Relaxed structures from a DFT study of an adlayer of TiCp on Si-terminated TiSi(210) (axes b < c < a)

They can include metastable forms and reference structures, such as a clean host or a free molecule. Learned potentials proposed many of the starting structures, and made any amorphous part.

A slab (C5H5Si64Ti65, net moment 1 μB), relaxed in rev-vdW-DF2 with the first 72 atoms held:
139
Lattice="13.9654 0 0 -0.3216 13.9617 0 0 0 27.5" pbc="T T F"
Si 6.966 1.031 6
Si 13.211 1.752 6
Si 3.394 4.522 6
Si 9.639 5.242 6
Si -0.178 8.012 6
Si 6.067 8.733 6
Si 10.216 11.503 6
Si 2.496 12.223 6
Ti 4.547 0.161 6.142
Ti 8.825 2.804 6.142
Ti 0.975 3.652 6.142
Ti 5.253 6.295 6.142
Ti 11.369 7.142 6.142
Ti 1.682 9.785 6.142
Ti 7.797 10.633 6.142
Ti 12.075 13.275 6.142
Ti 1.365 0.478 6.636
Ti 5.644 3.121 6.636
Ti 11.759 3.969 6.636
Ti 2.072 6.612 6.636
Ti 8.187 7.459 6.636
Ti 12.466 10.102 6.636
Ti 4.616 10.95 6.636
Ti 8.894 13.593 6.636
Si 10.945 1.531 6.778
Si 3.225 2.251 6.778
Si 7.373 5.021 6.778
Si 13.618 5.742 6.778
Si 3.802 8.511 6.778
Si 10.047 9.232 6.778
Si 0.23 12.002 6.778
Si 6.475 12.723 6.778
Si 1.505 2.589 8.426
Si 7.75 3.309 8.426
Si 11.899 6.079 8.426
Si 4.179 6.8 8.426
Si 8.327 9.57 8.426
Si 0.607 10.29 8.426
Si 4.755 13.06 8.426
Si 11.001 13.781 8.426
Ti 6.936 0.871 8.568
Ti 13.052 1.719 8.568
Ti 3.365 4.362 8.568
Ti 9.48 5.209 8.568
Ti 13.758 7.852 8.568
Ti 5.908 8.7 8.568
Ti 10.186 11.343 8.568
Ti 2.336 12.19 8.568
Ti 3.755 1.188 9.062
Ti 9.87 2.036 9.062
Ti 0.183 4.679 9.062
Ti 6.298 5.526 9.062
Ti 10.577 8.169 9.062
Ti 2.727 9.017 9.062
Ti 7.005 11.66 9.062
Ti 13.12 12.507 9.062
Si 1.336 0.318 9.204
Si 5.484 3.088 9.204
Si 11.73 3.809 9.204
Si 1.913 6.579 9.204
Si 8.158 7.299 9.204
Si 12.306 10.069 9.204
Si 4.586 10.79 9.204
Si 8.735 13.559 9.204
Si 13.582 0.656 10.852
Si 5.862 1.377 10.852
Si 10.01 4.146 10.852
Si 2.29 4.867 10.852
Si 6.438 7.637 10.852
Si 12.683 8.357 10.852
Si 2.866 11.127 10.852
Si 9.112 11.848 10.852
Ti 1.482 2.417 11.046
Ti 7.588 3.259 11.026
Ti 11.869 5.909 11.043
Ti 3.998 6.796 10.991
Ti 8.3 9.395 11.042
Ti 4.728 12.889 11.04
Ti 10.827 13.752 11.041
Ti 0.441 10.254 11.053
Ti 7.978 0.101 11.506
Ti 12.256 2.742 11.509
Ti 4.408 3.568 11.509
Ti 8.695 6.236 11.517
Ti 0.837 7.087 11.504
Ti 5.11 9.729 11.503
Ti 11.225 10.569 11.509
Ti 1.538 13.208 11.514
Si 3.628 1.108 11.634
Si 9.797 1.912 11.632
Si 0.056 4.606 11.623
Si 6.264 5.379 11.558
Si 10.452 8.093 11.635
Si 6.879 11.586 11.624
Si 13.045 12.381 11.63
Si 2.665 8.888 11.684
Si 4.549 5.647 13.176
Ti 13.563 0.528 13.356
Ti 5.72 1.38 13.364
Ti 9.992 4.029 13.36
Ti 2.141 4.855 13.383
Ti 6.362 7.475 13.365
Ti 12.556 8.344 13.357
Ti 2.839 11.025 13.364
Ti 8.976 11.834 13.356
Si 8.178 2.201 13.53
Si 0.375 2.994 13.526
Si 10.754 6.494 13.546
Si 7.186 9.971 13.516
Si 11.428 12.663 13.531
Si 3.626 13.48 13.54
Si 1.052 9.177 13.557
Ti 6.812 4.329 13.739
Ti 10.423 0.824 13.775
Ti 2.541 1.735 13.779
Ti 12.907 5.206 13.759
Ti 9.341 8.698 13.777
Ti 13.676 11.301 13.778
Ti 5.777 12.192 13.764
Ti 3.335 7.733 13.89
Si 12.065 2.722 14.184
Si 8.45 6.209 14.223
Si 0.776 6.902 14.164
Si 4.912 9.736 14.152
Si 11.203 10.386 14.184
Si 1.351 13.205 14.191
Si 7.629 13.885 14.18
Si 4.396 3.483 14.294
Ti 5.056 5.862 15.538
H 2.921 8.081 16.11
C 3.595 7.316 16.543
H 2.248 5.53 16.734
C 3.19 6.013 16.981
H 5.456 8.495 16.982
C 4.887 7.578 17.109
C 4.244 5.457 17.738
C 5.291 6.423 17.82
H 4.263 4.457 18.166
H 6.244 6.287 18.328

A slab (C5H5Si64Ti65, net moment 1 μB), relaxed in rev-vdW-DF2 with the first 72 atoms held:
139
Lattice="13.9654 0 0 -0.3216 13.9617 0 0 0 27.5" pbc="T T F"
Si 6.966 1.031 6
Si 13.211 1.752 6
Si 3.394 4.522 6
Si 9.639 5.242 6
Si -0.178 8.012 6
Si 6.067 8.733 6
Si 10.216 11.503 6
Si 2.496 12.223 6
Ti 4.547 0.161 6.142
Ti 8.825 2.804 6.142
Ti 0.975 3.652 6.142
Ti 5.253 6.295 6.142
Ti 11.369 7.142 6.142
Ti 1.682 9.785 6.142
Ti 7.797 10.633 6.142
Ti 12.075 13.275 6.142
Ti 1.365 0.478 6.636
Ti 5.644 3.121 6.636
Ti 11.759 3.969 6.636
Ti 2.072 6.612 6.636
Ti 8.187 7.459 6.636
Ti 12.466 10.102 6.636
Ti 4.616 10.95 6.636
Ti 8.894 13.593 6.636
Si 10.945 1.531 6.778
Si 3.225 2.251 6.778
Si 7.373 5.021 6.778
Si 13.618 5.742 6.778
Si 3.802 8.511 6.778
Si 10.047 9.232 6.778
Si 0.23 12.002 6.778
Si 6.475 12.723 6.778
Si 1.505 2.589 8.426
Si 7.75 3.309 8.426
Si 11.899 6.079 8.426
Si 4.179 6.8 8.426
Si 8.327 9.57 8.426
Si 0.607 10.29 8.426
Si 4.755 13.06 8.426
Si 11.001 13.781 8.426
Ti 6.936 0.871 8.568
Ti 13.052 1.719 8.568
Ti 3.365 4.362 8.568
Ti 9.48 5.209 8.568
Ti 13.758 7.852 8.568
Ti 5.908 8.7 8.568
Ti 10.186 11.343 8.568
Ti 2.336 12.19 8.568
Ti 3.755 1.188 9.062
Ti 9.87 2.036 9.062
Ti 0.183 4.679 9.062
Ti 6.298 5.526 9.062
Ti 10.577 8.169 9.062
Ti 2.727 9.017 9.062
Ti 7.005 11.66 9.062
Ti 13.12 12.507 9.062
Si 1.336 0.318 9.204
Si 5.484 3.088 9.204
Si 11.73 3.809 9.204
Si 1.913 6.579 9.204
Si 8.158 7.299 9.204
Si 12.306 10.069 9.204
Si 4.586 10.79 9.204
Si 8.735 13.559 9.204
Si 13.582 0.656 10.852
Si 5.862 1.377 10.852
Si 10.01 4.146 10.852
Si 2.29 4.867 10.852
Si 6.438 7.637 10.852
Si 12.683 8.357 10.852
Si 2.866 11.127 10.852
Si 9.112 11.848 10.852
Ti 1.475 2.418 11.043
Ti 7.57 3.306 10.991
Ti 11.872 5.905 11.042
Ti 8.3 9.399 11.04
Ti 0.433 10.262 11.041
Ti 4.732 12.889 11.046
Ti 10.838 13.731 11.026
Ti 4.013 6.764 11.053
Ti 7.979 0.078 11.509
Ti 12.267 2.745 11.517
Ti 4.408 3.597 11.504
Ti 8.682 6.238 11.503
Ti 0.832 7.078 11.509
Ti 5.109 9.718 11.514
Ti 11.228 10.572 11.506
Ti 1.54 13.213 11.509
Si 3.628 1.115 11.623
Si 9.836 1.889 11.558
Si 0.058 4.602 11.635
Si 10.451 8.095 11.623
Si 2.652 8.89 11.63
Si 6.878 11.579 11.634
Si 13.047 12.383 11.632
Si 6.237 5.397 11.684
Si 8.12 2.156 13.176
Ti 13.564 0.538 13.36
Ti 5.713 1.364 13.383
Ti 9.934 3.985 13.365
Ti 2.163 4.853 13.357
Ti 6.411 7.535 13.364
Ti 12.548 8.343 13.356
Ti 2.848 10.999 13.356
Ti 8.97 11.851 13.364
Si 0.36 3.004 13.546
Si 10.757 6.48 13.516
Si 1.034 9.173 13.531
Si 7.198 9.989 13.541
Si 11.428 12.672 13.529
Si 3.625 13.465 13.526
Si 4.624 5.686 13.557
Ti 10.384 0.838 13.739
Ti 2.513 1.716 13.759
Ti 12.912 5.207 13.777
Ti 3.283 7.81 13.778
Ti 9.349 8.702 13.764
Ti 13.673 11.295 13.775
Ti 5.791 12.207 13.779
Ti 6.907 4.242 13.89
Si 12.021 2.718 14.224
Si 4.348 3.411 14.165
Si 8.483 6.246 14.151
Si 0.809 6.895 14.184
Si 4.923 9.715 14.191
Si 11.201 10.395 14.18
Si 1.35 13.193 14.183
Si 7.647 13.954 14.294
Ti 8.634 2.373 15.537
H 6.502 4.595 16.112
C 7.177 3.832 16.544
H 5.829 2.048 16.746
C 6.773 2.53 16.988
H 9.041 5.01 16.973
C 8.472 4.094 17.104
C 7.829 1.976 17.742
C 8.877 2.941 17.817
H 7.849 0.977 18.172
H 9.832 2.805 18.322

A slab (C5H5Si64Ti65, net moment 1.2 μB), relaxed in rev-vdW-DF2 with the first 72 atoms held:
139
Lattice="13.9654 0 0 -0.3216 13.9617 0 0 0 27.5" pbc="T T F"
Si 6.966 1.031 6
Si 13.211 1.752 6
Si 3.394 4.522 6
Si 9.639 5.242 6
Si -0.178 8.012 6
Si 6.067 8.733 6
Si 10.216 11.503 6
Si 2.496 12.223 6
Ti 4.547 0.161 6.142
Ti 8.825 2.804 6.142
Ti 0.975 3.652 6.142
Ti 5.253 6.295 6.142
Ti 11.369 7.142 6.142
Ti 1.682 9.785 6.142
Ti 7.797 10.633 6.142
Ti 12.075 13.275 6.142
Ti 1.365 0.478 6.636
Ti 5.644 3.121 6.636
Ti 11.759 3.969 6.636
Ti 2.072 6.612 6.636
Ti 8.187 7.459 6.636
Ti 12.466 10.102 6.636
Ti 4.616 10.95 6.636
Ti 8.894 13.593 6.636
Si 10.945 1.531 6.778
Si 3.225 2.251 6.778
Si 7.373 5.021 6.778
Si 13.618 5.742 6.778
Si 3.802 8.511 6.778
Si 10.047 9.232 6.778
Si 0.23 12.002 6.778
Si 6.475 12.723 6.778
Si 1.505 2.589 8.426
Si 7.75 3.309 8.426
Si 11.899 6.079 8.426
Si 4.179 6.8 8.426
Si 8.327 9.57 8.426
Si 0.607 10.29 8.426
Si 4.755 13.06 8.426
Si 11.001 13.781 8.426
Ti 6.936 0.871 8.568
Ti 13.052 1.719 8.568
Ti 3.365 4.362 8.568
Ti 9.48 5.209 8.568
Ti 13.758 7.852 8.568
Ti 5.908 8.7 8.568
Ti 10.186 11.343 8.568
Ti 2.336 12.19 8.568
Ti 3.755 1.188 9.062
Ti 9.87 2.036 9.062
Ti 0.183 4.679 9.062
Ti 6.298 5.526 9.062
Ti 10.577 8.169 9.062
Ti 2.727 9.017 9.062
Ti 7.005 11.66 9.062
Ti 13.12 12.507 9.062
Si 1.336 0.318 9.204
Si 5.484 3.088 9.204
Si 11.73 3.809 9.204
Si 1.913 6.579 9.204
Si 8.158 7.299 9.204
Si 12.306 10.069 9.204
Si 4.586 10.79 9.204
Si 8.735 13.559 9.204
Si 13.582 0.656 10.852
Si 5.862 1.377 10.852
Si 10.01 4.146 10.852
Si 2.29 4.867 10.852
Si 6.438 7.637 10.852
Si 12.683 8.357 10.852
Si 2.866 11.127 10.852
Si 9.112 11.848 10.852
Ti 1.479 2.413 11.034
Ti 7.58 3.274 11.04
Ti 11.872 5.907 11.044
Ti 4.007 6.779 11.007
Ti 8.306 9.396 11.042
Ti 0.437 10.255 11.048
Ti 4.728 12.891 11.042
Ti 10.826 13.752 11.043
Ti 7.975 0.101 11.505
Ti 12.248 2.736 11.505
Ti 4.412 3.582 11.526
Ti 8.694 6.236 11.506
Ti 0.837 7.078 11.528
Ti 5.116 9.728 11.507
Ti 11.227 10.569 11.508
Ti 1.538 13.21 11.51
Si 3.626 1.116 11.636
Si 9.791 1.912 11.631
Si 0.046 4.6 11.617
Si 6.257 5.389 11.607
Si 10.461 8.092 11.635
Si 2.658 8.889 11.638
Si 6.883 11.586 11.626
Si 13.045 12.379 11.628
Ti 2.135 4.795 13.303
Si 4.579 5.667 13.313
Ti 13.558 0.516 13.356
Ti 5.711 1.393 13.37
Ti 9.994 4.019 13.356
Ti 6.398 7.505 13.362
Ti 12.574 8.325 13.369
Ti 2.849 11.013 13.355
Ti 8.981 11.832 13.357
Si 8.173 2.207 13.534
Si 0.352 2.967 13.494
Si 10.776 6.479 13.537
Si 1.06 9.156 13.549
Si 7.198 9.977 13.524
Si 11.43 12.657 13.533
Si 3.626 13.48 13.532
Ti 10.419 0.821 13.772
Ti 2.516 1.728 13.787
Ti 6.825 4.324 13.784
Ti 12.948 5.203 13.785
Ti 3.318 7.803 13.788
Ti 9.351 8.698 13.771
Ti 13.683 11.285 13.768
Ti 5.779 12.198 13.766
Si 12.063 2.717 14.185
Si 8.49 6.21 14.185
Si 0.895 6.849 14.249
Si 4.931 9.734 14.182
Si 11.215 10.374 14.182
Si 1.351 13.193 14.184
Si 7.628 13.885 14.179
Si 4.369 3.455 14.286
Ti 3.41 5.681 15.584
H 5.627 7.438 16.773
H 3.126 8.441 16.907
C 4.743 6.898 17.102
C 3.42 7.423 17.151
H 5.552 4.872 17.621
C 4.703 5.548 17.552
C 2.565 6.391 17.642
H 1.49 6.471 17.784
C 3.357 5.237 17.888
H 2.996 4.277 18.25

A slab (C5H5Si64Ti65, net moment 1 μB), relaxed in rev-vdW-DF2 with the first 72 atoms held:
139
Lattice="13.9654 0 0 -0.3216 13.9617 0 0 0 27.5" pbc="T T F"
Si 6.966 1.031 6
Si 13.211 1.752 6
Si 3.394 4.522 6
Si 9.639 5.242 6
Si -0.178 8.012 6
Si 6.067 8.733 6
Si 10.216 11.503 6
Si 2.496 12.223 6
Ti 4.547 0.161 6.142
Ti 8.825 2.804 6.142
Ti 0.975 3.652 6.142
Ti 5.253 6.295 6.142
Ti 11.369 7.142 6.142
Ti 1.682 9.785 6.142
Ti 7.797 10.633 6.142
Ti 12.075 13.275 6.142
Ti 1.365 0.478 6.636
Ti 5.644 3.121 6.636
Ti 11.759 3.969 6.636
Ti 2.072 6.612 6.636
Ti 8.187 7.459 6.636
Ti 12.466 10.102 6.636
Ti 4.616 10.95 6.636
Ti 8.894 13.593 6.636
Si 10.945 1.531 6.778
Si 3.225 2.251 6.778
Si 7.373 5.021 6.778
Si 13.618 5.742 6.778
Si 3.802 8.511 6.778
Si 10.047 9.232 6.778
Si 0.23 12.002 6.778
Si 6.475 12.723 6.778
Si 1.505 2.589 8.426
Si 7.75 3.309 8.426
Si 11.899 6.079 8.426
Si 4.179 6.8 8.426
Si 8.327 9.57 8.426
Si 0.607 10.29 8.426
Si 4.755 13.06 8.426
Si 11.001 13.781 8.426
Ti 6.936 0.871 8.568
Ti 13.052 1.719 8.568
Ti 3.365 4.362 8.568
Ti 9.48 5.209 8.568
Ti 13.758 7.852 8.568
Ti 5.908 8.7 8.568
Ti 10.186 11.343 8.568
Ti 2.336 12.19 8.568
Ti 3.755 1.188 9.062
Ti 9.87 2.036 9.062
Ti 0.183 4.679 9.062
Ti 6.298 5.526 9.062
Ti 10.577 8.169 9.062
Ti 2.727 9.017 9.062
Ti 7.005 11.66 9.062
Ti 13.12 12.507 9.062
Si 1.336 0.318 9.204
Si 5.484 3.088 9.204
Si 11.73 3.809 9.204
Si 1.913 6.579 9.204
Si 8.158 7.299 9.204
Si 12.306 10.069 9.204
Si 4.586 10.79 9.204
Si 8.735 13.559 9.204
Si 13.582 0.656 10.852
Si 5.862 1.377 10.852
Si 10.01 4.146 10.852
Si 2.29 4.867 10.852
Si 6.438 7.637 10.852
Si 12.683 8.357 10.852
Si 2.866 11.127 10.852
Si 9.112 11.848 10.852
Ti 1.482 2.417 11.046
Ti 7.588 3.259 11.026
Ti 11.869 5.909 11.043
Ti 3.998 6.796 10.99
Ti 8.3 9.395 11.042
Ti 4.728 12.889 11.04
Ti 10.827 13.752 11.041
Ti 0.441 10.254 11.053
Ti 7.978 0.101 11.506
Ti 12.256 2.742 11.509
Ti 4.407 3.568 11.508
Ti 8.695 6.236 11.517
Ti 0.837 7.087 11.504
Ti 5.111 9.728 11.504
Ti 11.225 10.569 11.509
Ti 1.538 13.208 11.514
Si 3.627 1.108 11.634
Si 9.797 1.912 11.632
Si 0.056 4.606 11.623
Si 6.264 5.379 11.558
Si 10.452 8.093 11.635
Si 6.879 11.586 11.624
Si 13.045 12.38 11.63
Si 2.666 8.888 11.685
Si 4.548 5.646 13.175
Ti 13.563 0.527 13.356
Ti 5.719 1.38 13.364
Ti 9.992 4.029 13.36
Ti 2.14 4.854 13.383
Ti 6.361 7.474 13.366
Ti 12.556 8.344 13.357
Ti 2.839 11.025 13.364
Ti 8.976 11.833 13.356
Si 8.178 2.201 13.53
Si 0.374 2.994 13.526
Si 10.753 6.494 13.545
Si 7.185 9.97 13.516
Si 11.428 12.663 13.531
Si 3.626 13.48 13.541
Si 1.052 9.177 13.557
Ti 6.81 4.329 13.739
Ti 10.423 0.824 13.775
Ti 2.54 1.735 13.778
Ti 12.906 5.206 13.759
Ti 9.341 8.698 13.777
Ti 13.676 11.3 13.778
Ti 5.777 12.191 13.764
Ti 3.335 7.731 13.892
Si 12.065 2.721 14.183
Si 8.45 6.208 14.223
Si 0.775 6.901 14.164
Si 4.912 9.736 14.153
Si 11.203 10.385 14.184
Si 1.351 13.205 14.191
Si 7.629 13.885 14.18
Si 4.395 3.482 14.293
Ti 5.048 5.857 15.537
H 2.937 8.097 16.115
C 3.598 7.321 16.545
H 2.227 5.552 16.722
C 3.175 6.021 16.975
H 5.474 8.471 16.996
C 4.892 7.561 17.116
C 4.22 5.446 17.73
C 5.279 6.397 17.822
H 4.224 4.443 18.151
H 6.228 6.245 18.333

A slab (C10H10Si64Ti66), relaxed in rev-vdW-DF2 with the first 72 atoms held:
150
Lattice="13.9654 0 0 -0.3216 13.9617 0 0 0 27.5" pbc="T T F"
Si 6.966 1.031 6
Si 13.211 1.752 6
Si 3.394 4.522 6
Si 9.639 5.242 6
Si -0.178 8.012 6
Si 6.067 8.733 6
Si 10.216 11.503 6
Si 2.496 12.223 6
Ti 4.547 0.161 6.142
Ti 8.825 2.804 6.142
Ti 0.975 3.652 6.142
Ti 5.253 6.295 6.142
Ti 11.369 7.142 6.142
Ti 1.682 9.785 6.142
Ti 7.797 10.633 6.142
Ti 12.075 13.275 6.142
Ti 1.365 0.478 6.636
Ti 5.644 3.121 6.636
Ti 11.759 3.969 6.636
Ti 2.072 6.612 6.636
Ti 8.187 7.459 6.636
Ti 12.466 10.102 6.636
Ti 4.616 10.95 6.636
Ti 8.894 13.593 6.636
Si 10.945 1.531 6.778
Si 3.225 2.251 6.778
Si 7.373 5.021 6.778
Si 13.618 5.742 6.778
Si 3.802 8.511 6.778
Si 10.047 9.232 6.778
Si 0.23 12.002 6.778
Si 6.475 12.723 6.778
Si 1.505 2.589 8.426
Si 7.75 3.309 8.426
Si 11.899 6.079 8.426
Si 4.179 6.8 8.426
Si 8.327 9.57 8.426
Si 0.607 10.29 8.426
Si 4.755 13.06 8.426
Si 11.001 13.781 8.426
Ti 6.936 0.871 8.568
Ti 13.052 1.719 8.568
Ti 3.365 4.362 8.568
Ti 9.48 5.209 8.568
Ti 13.758 7.852 8.568
Ti 5.908 8.7 8.568
Ti 10.186 11.343 8.568
Ti 2.336 12.19 8.568
Ti 3.755 1.188 9.062
Ti 9.87 2.036 9.062
Ti 0.183 4.679 9.062
Ti 6.298 5.526 9.062
Ti 10.577 8.169 9.062
Ti 2.727 9.017 9.062
Ti 7.005 11.66 9.062
Ti 13.12 12.507 9.062
Si 1.336 0.318 9.204
Si 5.484 3.088 9.204
Si 11.73 3.809 9.204
Si 1.913 6.579 9.204
Si 8.158 7.299 9.204
Si 12.306 10.069 9.204
Si 4.586 10.79 9.204
Si 8.735 13.559 9.204
Si 13.582 0.656 10.852
Si 5.862 1.377 10.852
Si 10.01 4.146 10.852
Si 2.29 4.867 10.852
Si 6.438 7.637 10.852
Si 12.683 8.357 10.852
Si 2.866 11.127 10.852
Si 9.112 11.848 10.852
Ti 1.503 2.409 10.989
Ti 7.58 3.276 11.043
Ti 11.852 5.917 11.03
Ti 4.001 6.756 11.045
Ti 8.301 9.399 11.039
Ti 10.829 13.754 11.049
Ti 0.442 10.248 11.055
Ti 4.72 12.899 11.052
Ti 7.974 0.101 11.512
Ti 12.232 2.743 11.505
Ti 4.416 3.594 11.542
Si 0.035 4.635 11.546
Ti 8.689 6.239 11.507
Ti 0.841 7.087 11.539
Ti 5.117 9.726 11.502
Ti 11.228 10.574 11.508
Ti 1.548 13.217 11.505
Si 9.794 1.908 11.636
Si 6.248 5.396 11.61
Si 10.455 8.098 11.633
Si 6.88 11.591 11.625
Si 13.052 12.376 11.623
Si 3.625 1.133 11.692
Si 2.665 8.879 11.67
Si 0.33 2.928 13.181
Ti 2.13 4.774 13.321
Ti 6.422 7.513 13.335
Ti 13.564 0.504 13.374
Ti 5.753 1.366 13.375
Ti 10.011 4.018 13.364
Si 4.606 5.667 13.437
Ti 12.57 8.328 13.372
Ti 2.839 11.019 13.359
Ti 8.984 11.833 13.356
Si 8.194 2.199 13.54
Si 10.765 6.494 13.534
Si 7.201 9.984 13.525
Si 11.432 12.661 13.53
Si 1.059 9.132 13.579
Si 3.628 13.494 13.558
Ti 12.9 5.169 13.696
Ti 10.445 0.838 13.784
Ti 6.867 4.326 13.766
Ti 9.346 8.704 13.77
Ti 13.682 11.271 13.757
Ti 5.782 12.197 13.771
Ti 2.451 1.794 13.912
Ti 3.288 7.76 13.87
Si 4.927 9.731 14.14
Si 8.496 6.22 14.192
Si 11.214 10.377 14.182
Si 1.358 13.161 14.162
Si 7.648 13.878 14.188
Si 12.143 2.744 14.281
Si 4.447 3.43 14.277
Si 0.815 6.78 14.273
Ti 0.613 3.585 15.522
Ti 3.19 5.316 15.778
H 3.33 8.506 15.943
H 2.79 1.411 16.011
H 5.692 7.182 16.167
C 1.971 2.072 16.382
C 3.487 7.531 16.443
H 0.226 0.669 16.554
C 4.763 6.92 16.668
C 0.693 1.609 16.839
C 2.219 3.367 17.013
H 3.266 3.703 17.184
C 2.561 6.951 17.377
H 1.514 7.228 17.478
C 4.605 5.92 17.648
C 0.134 2.598 17.676
C 1.058 3.658 17.82
H 5.386 5.261 18.021
H 13.097 2.571 18.099
C 3.254 5.977 18.114
H 0.879 4.563 18.395
H 2.841 5.349 18.899

A slab (C10H10Si64Ti66), relaxed in rev-vdW-DF2 with the first 72 atoms held:
150
Lattice="13.9654 0 0 -0.3216 13.9617 0 0 0 27.5" pbc="T T F"
Si 6.966 1.031 6
Si 13.211 1.752 6
Si 3.394 4.522 6
Si 9.639 5.242 6
Si -0.178 8.012 6
Si 6.067 8.733 6
Si 10.216 11.503 6
Si 2.496 12.223 6
Ti 4.547 0.161 6.142
Ti 8.825 2.804 6.142
Ti 0.975 3.652 6.142
Ti 5.253 6.295 6.142
Ti 11.369 7.142 6.142
Ti 1.682 9.785 6.142
Ti 7.797 10.633 6.142
Ti 12.075 13.275 6.142
Ti 1.365 0.478 6.636
Ti 5.644 3.121 6.636
Ti 11.759 3.969 6.636
Ti 2.072 6.612 6.636
Ti 8.187 7.459 6.636
Ti 12.466 10.102 6.636
Ti 4.616 10.95 6.636
Ti 8.894 13.593 6.636
Si 10.945 1.531 6.778
Si 3.225 2.251 6.778
Si 7.373 5.021 6.778
Si 13.618 5.742 6.778
Si 3.802 8.511 6.778
Si 10.047 9.232 6.778
Si 0.23 12.002 6.778
Si 6.475 12.723 6.778
Si 1.505 2.589 8.426
Si 7.75 3.309 8.426
Si 11.899 6.079 8.426
Si 4.179 6.8 8.426
Si 8.327 9.57 8.426
Si 0.607 10.29 8.426
Si 4.755 13.06 8.426
Si 11.001 13.781 8.426
Ti 6.936 0.871 8.568
Ti 13.052 1.719 8.568
Ti 3.365 4.362 8.568
Ti 9.48 5.209 8.568
Ti 13.758 7.852 8.568
Ti 5.908 8.7 8.568
Ti 10.186 11.343 8.568
Ti 2.336 12.19 8.568
Ti 3.755 1.188 9.062
Ti 9.87 2.036 9.062
Ti 0.183 4.679 9.062
Ti 6.298 5.526 9.062
Ti 10.577 8.169 9.062
Ti 2.727 9.017 9.062
Ti 7.005 11.66 9.062
Ti 13.12 12.507 9.062
Si 1.336 0.318 9.204
Si 5.484 3.088 9.204
Si 11.73 3.809 9.204
Si 1.913 6.579 9.204
Si 8.158 7.299 9.204
Si 12.306 10.069 9.204
Si 4.586 10.79 9.204
Si 8.735 13.559 9.204
Si 13.582 0.656 10.852
Si 5.862 1.377 10.852
Si 10.01 4.146 10.852
Si 2.29 4.867 10.852
Si 6.438 7.637 10.852
Si 12.683 8.357 10.852
Si 2.866 11.127 10.852
Si 9.112 11.848 10.852
Ti 1.503 2.409 10.991
Ti 7.581 3.276 11.043
Ti 11.853 5.917 11.03
Ti 4.001 6.757 11.044
Ti 8.301 9.399 11.039
Ti 10.829 13.754 11.049
Ti 0.442 10.248 11.055
Ti 4.72 12.899 11.052
Ti 7.974 0.102 11.512
Ti 12.233 2.744 11.506
Ti 4.416 3.594 11.539
Si 0.037 4.635 11.546
Ti 8.69 6.24 11.507
Ti 0.841 7.087 11.54
Ti 5.118 9.726 11.5
Ti 11.228 10.574 11.508
Ti 1.548 13.218 11.506
Si 9.795 1.909 11.637
Si 6.25 5.395 11.609
Si 10.456 8.099 11.633
Si 6.88 11.592 11.625
Si 13.053 12.376 11.623
Si 3.625 1.133 11.692
Si 2.665 8.88 11.67
Si 0.331 2.929 13.187
Ti 2.133 4.775 13.324
Ti 6.422 7.515 13.335
Ti 13.564 0.505 13.373
Ti 5.753 1.366 13.374
Ti 10.012 4.019 13.364
Si 4.605 5.669 13.425
Ti 12.57 8.329 13.372
Ti 2.837 11.021 13.358
Ti 8.985 11.834 13.356
Si 8.195 2.2 13.54
Si 10.764 6.496 13.535
Si 7.201 9.986 13.524
Si 11.432 12.662 13.53
Si 1.059 9.131 13.579
Si 3.628 13.495 13.559
Ti 12.899 5.173 13.692
Ti 10.447 0.841 13.785
Ti 6.866 4.326 13.767
Ti 9.346 8.705 13.77
Ti 13.683 11.273 13.758
Ti 5.783 12.199 13.77
Ti 2.45 1.794 13.912
Ti 3.291 7.763 13.871
Si 4.927 9.737 14.137
Si 8.495 6.221 14.192
Si 11.214 10.378 14.182
Si 1.357 13.165 14.167
Si 7.65 13.88 14.188
Si 12.145 2.749 14.283
Si 4.446 3.431 14.269
Si 0.817 6.776 14.277
Ti 0.632 3.622 15.521
Ti 3.244 5.34 15.77
H 3.301 8.527 15.949
H 2.787 1.427 16.015
H 5.705 7.275 16.141
C 1.981 2.102 16.386
C 3.495 7.557 16.445
H 0.218 0.725 16.579
C 4.789 6.979 16.647
C 0.7 1.66 16.856
C 2.249 3.399 17.003
H 3.304 3.723 17.16
C 2.598 6.946 17.388
H 1.546 7.194 17.507
C 4.672 5.967 17.621
C 0.16 2.664 17.687
C 1.099 3.713 17.815
H 5.477 5.328 17.978
H 13.126 2.655 18.117
C 3.329 5.986 18.109
H 0.937 4.625 18.383
H 2.945 5.342 18.895
